Relaxed surfaces of YZr5N8 (I-4)

Miller indices refer to the conventional cell with roughly a = 6.8 Å, c = 6.8 Å. A slab's termination, or an adsorbate's site, needn't be the most stable one. Unless it was free, the lattice is the bulk crystal's, which may come from another functional.

A (110) slab with N4Y2 beyond the crystal's formula (N36Y6Zr20), relaxed in r2SCAN:
62
Lattice="6.8352 0 0 0 9.6644 0 0 0 27.4479" pbc="T T F"
N 1.711 1.894 7.447
N 1.016 2.829 7.524
Y 3.527 0.482 8.733
Y 0.152 4.991 8.817
N 5.53 1.061 9.461
N 2.1 5.782 9.459
Zr 0.708 1.622 9.708
Zr 4.122 6.394 9.758
N 6.259 6.754 9.998
N 2.858 1.971 10.136
N 4.603 4.319 10.139
N 3.785 8.431 10.064
N 1.128 9.218 10.148
N 0.342 3.613 10.485
Zr 5.793 8.945 10.711
Zr 2.454 4.133 10.834
Zr 1.544 7.342 11.03
Zr 5.023 2.47 11.123
N 3.837 6.158 11.847
Zr 2.494 0.609 11.895
N 0.383 1.341 11.897
Zr 5.962 5.387 11.852
N 4.6 0.451 12.382
N 1.226 5.367 12.437
N 6.328 7.691 12.483
N 2.941 2.889 12.581
N 2.111 8.399 12.909
N 5.506 3.629 13.012
Zr 0.756 2.968 13.242
Zr 4.197 7.819 13.291
Y 6.772 9.642 13.691
Y 3.355 4.855 13.757
Zr 4.173 1.864 14.206
Zr 0.779 6.677 14.157
N 2.089 1.203 14.436
N 5.529 6.098 14.539
N 6.359 1.943 14.867
N 2.91 6.806 14.965
N 4.644 9.129 15.011
N 1.182 4.381 15.066
N 3.801 3.491 15.551
Zr 5.911 4.223 15.553
N 0.419 8.338 15.6
Zr 2.544 9.11 15.595
Zr 1.605 2.362 16.325
Zr 4.962 7.155 16.418
Zr 5.872 0.699 16.614
Zr 2.375 5.551 16.736
N 3.759 1.219 16.962
N 1.186 0.513 17.309
N 6.276 2.861 17.312
N 4.545 5.278 17.3
N 0.367 6.065 17.383
N 2.842 7.743 17.449
Zr 4.126 3.21 17.74
Zr 0.704 8.102 17.69
N 2.112 3.771 17.987
N 5.518 8.714 17.989
Y 3.569 9.506 18.631
Y 0.11 4.351 18.715
N 4.434 2.003 19.924
N 5.129 2.938 20.001

A (110) slab with N4Zr2 beyond the crystal's formula (N36Y4Zr22), relaxed in r2SCAN:
62
Lattice="6.8352 0 0 0 9.6644 0 0 0 27.3654" pbc="T T F"
N 5.695 8.328 6.874
N 5.885 9.185 7.677
Zr 5.486 7.182 8.891
Zr 1.763 2.165 9.096
N 0.51 6.499 9.276
N 3.8 1.54 9.373
Zr 5.842 0.718 9.547
Zr 2.568 5.876 9.589
N 4.67 5.426 9.844
N 6.464 2.794 9.874
N 1.13 0.51 10.123
N 2.992 7.75 10.126
N 2.236 3.8 10.163
Zr 4.35 3.263 10.527
N 5.543 8.482 10.545
Zr 0.865 8.003 10.846
Y 0.064 4.803 10.935
Y 3.414 0.083 11.203
N 2.171 6.052 11.803
Zr 4.327 6.754 11.849
N 5.516 1.183 11.973
Zr 0.742 1.744 12.057
N 4.669 4.278 12.414
N 6.455 6.755 12.421
N 2.898 1.98 12.472
N 1.276 9.123 12.64
N 0.42 3.621 12.996
Zr 2.531 4.262 13.088
N 3.837 8.442 13.155
Zr 5.941 9.093 13.311
Zr 4.921 2.416 13.683
Zr 1.761 7.248 13.683
Zr 5.941 5.404 14.054
N 3.837 6.055 14.21
Zr 2.531 0.57 14.278
N 0.42 1.212 14.369
N 1.276 5.373 14.725
N 2.898 2.852 14.893
N 6.455 7.742 14.944
N 4.669 0.554 14.952
Zr 0.742 3.088 15.309
N 5.516 3.649 15.392
Zr 4.327 7.742 15.516
N 2.171 8.445 15.562
Y 3.414 4.749 16.162
Y 0.064 0.03 16.431
Zr 0.865 6.494 16.519
Zr 4.35 1.569 16.839
N 5.543 6.014 16.82
N 2.236 1.032 17.202
N 1.13 4.322 17.243
N 2.992 6.747 17.239
N 6.464 2.038 17.491
N 4.67 9.07 17.521
Zr 5.842 4.114 17.819
Zr 2.568 8.62 17.777
N 3.8 3.292 17.992
N 0.51 7.997 18.089
Zr 1.763 2.667 18.269
Zr 5.486 7.314 18.474
N 5.885 5.311 19.688
N 5.695 6.169 20.491

A (110) slab with Zr beyond the crystal's formula (N24Y3Zr16), relaxed in r2SCAN:
43
Lattice="5.9186 0 0 -1.9717 5.5805 0 0 0 29.7965" pbc="T T F"
Zr -0.56 2.829 7.668
N 0.971 4.049 8.066
Zr 2.612 5.378 8.398
N 0.227 1.309 8.778
N 3.279 1.251 8.85
N 4.165 3.932 8.799
Zr -0.206 5.337 9.458
Y 1.96 2.804 9.864
N 2.299 5.169 10.613
Zr 4.934 1.711 10.764
N 0.05 3.58 11.168
N 1.17 0.721 11.289
N 3.2 2.444 11.818
Zr 3.898 4.493 12.004
Zr 2.916 0.01 12.452
N 5.137 1.081 12.986
Zr 0.999 2.466 13.006
N 2.219 4.172 13.636
N -0.641 4.126 13.689
N 2.232 1.078 14.214
Zr 3.95 2.414 14.327
Y 0.028 0.04 14.898
Zr 0.96 4.528 15.469
N 0.273 2.464 15.583
N 4.104 0.77 16.108
N 3.195 3.482 16.16
Zr 1.992 1.764 16.791
N -0.692 5.203 16.81
Zr -0.962 2.753 17.344
Zr 2.938 5.172 17.792
N 1.239 3.832 17.978
N 0.29 1.344 18.507
N 3.359 1.239 18.628
Zr -0.031 5.222 19.033
N 4.108 3.89 19.184
Y 1.991 2.782 19.932
Zr 5.101 1.584 20.339
N 0.087 3.508 20.947
N 1.158 0.65 21.019
N 2.32 5.237 20.997
Zr 4.2 4.255 21.399
N 3.494 2.264 21.731
Zr 2.854 0.414 22.128

A (110) slab with Y beyond the crystal's formula (N24Y4Zr15), relaxed in r2SCAN:
43
Lattice="5.9186 0 0 -1.9717 5.5805 0 0 0 29.7965" pbc="T T F"
Y 5.722 0.347 7.542
N 0.392 2.342 8.173
Zr 1.113 4.298 8.553
N 4.001 0.684 8.787
N 3.059 3.48 8.835
N -0.745 5.22 8.964
Zr 1.987 1.589 9.501
Zr 4.78 2.772 9.825
N 1.122 3.905 10.587
Zr 2.962 5.291 10.693
N 0.34 1.3 11.161
N 3.329 1.325 11.221
N 4.236 3.839 11.663
Zr -0.006 5.172 11.979
Y 2.03 2.797 12.443
Zr 4.967 1.784 13.033
N 2.289 5.277 13.079
N 1.251 0.728 13.722
N 0.175 3.578 13.653
N 3.271 2.47 14.345
Zr 3.959 4.552 14.384
Zr 3.027 0.096 14.898
Zr 1 2.459 15.412
N 5.185 1.117 15.451
N -0.629 4.147 16.144
N 2.243 4.213 16.075
N 2.24 1.126 16.718
Zr 3.973 2.487 16.764
Y -0.013 0.056 17.353
Zr 0.933 4.508 17.818
N 0.236 2.482 18.133
N 4.086 0.79 18.575
N 3.085 3.544 18.635
Zr 2.028 1.765 19.104
N -0.637 5.149 19.21
Zr 4.966 2.64 19.971
Zr 2.81 5.194 20.296
N 1.225 3.827 20.833
N 3.257 1.21 21.01
N 0.289 1.253 20.962
Zr -0.263 5.272 21.244
N 4.051 3.94 21.624
Y 2.366 2.72 22.255
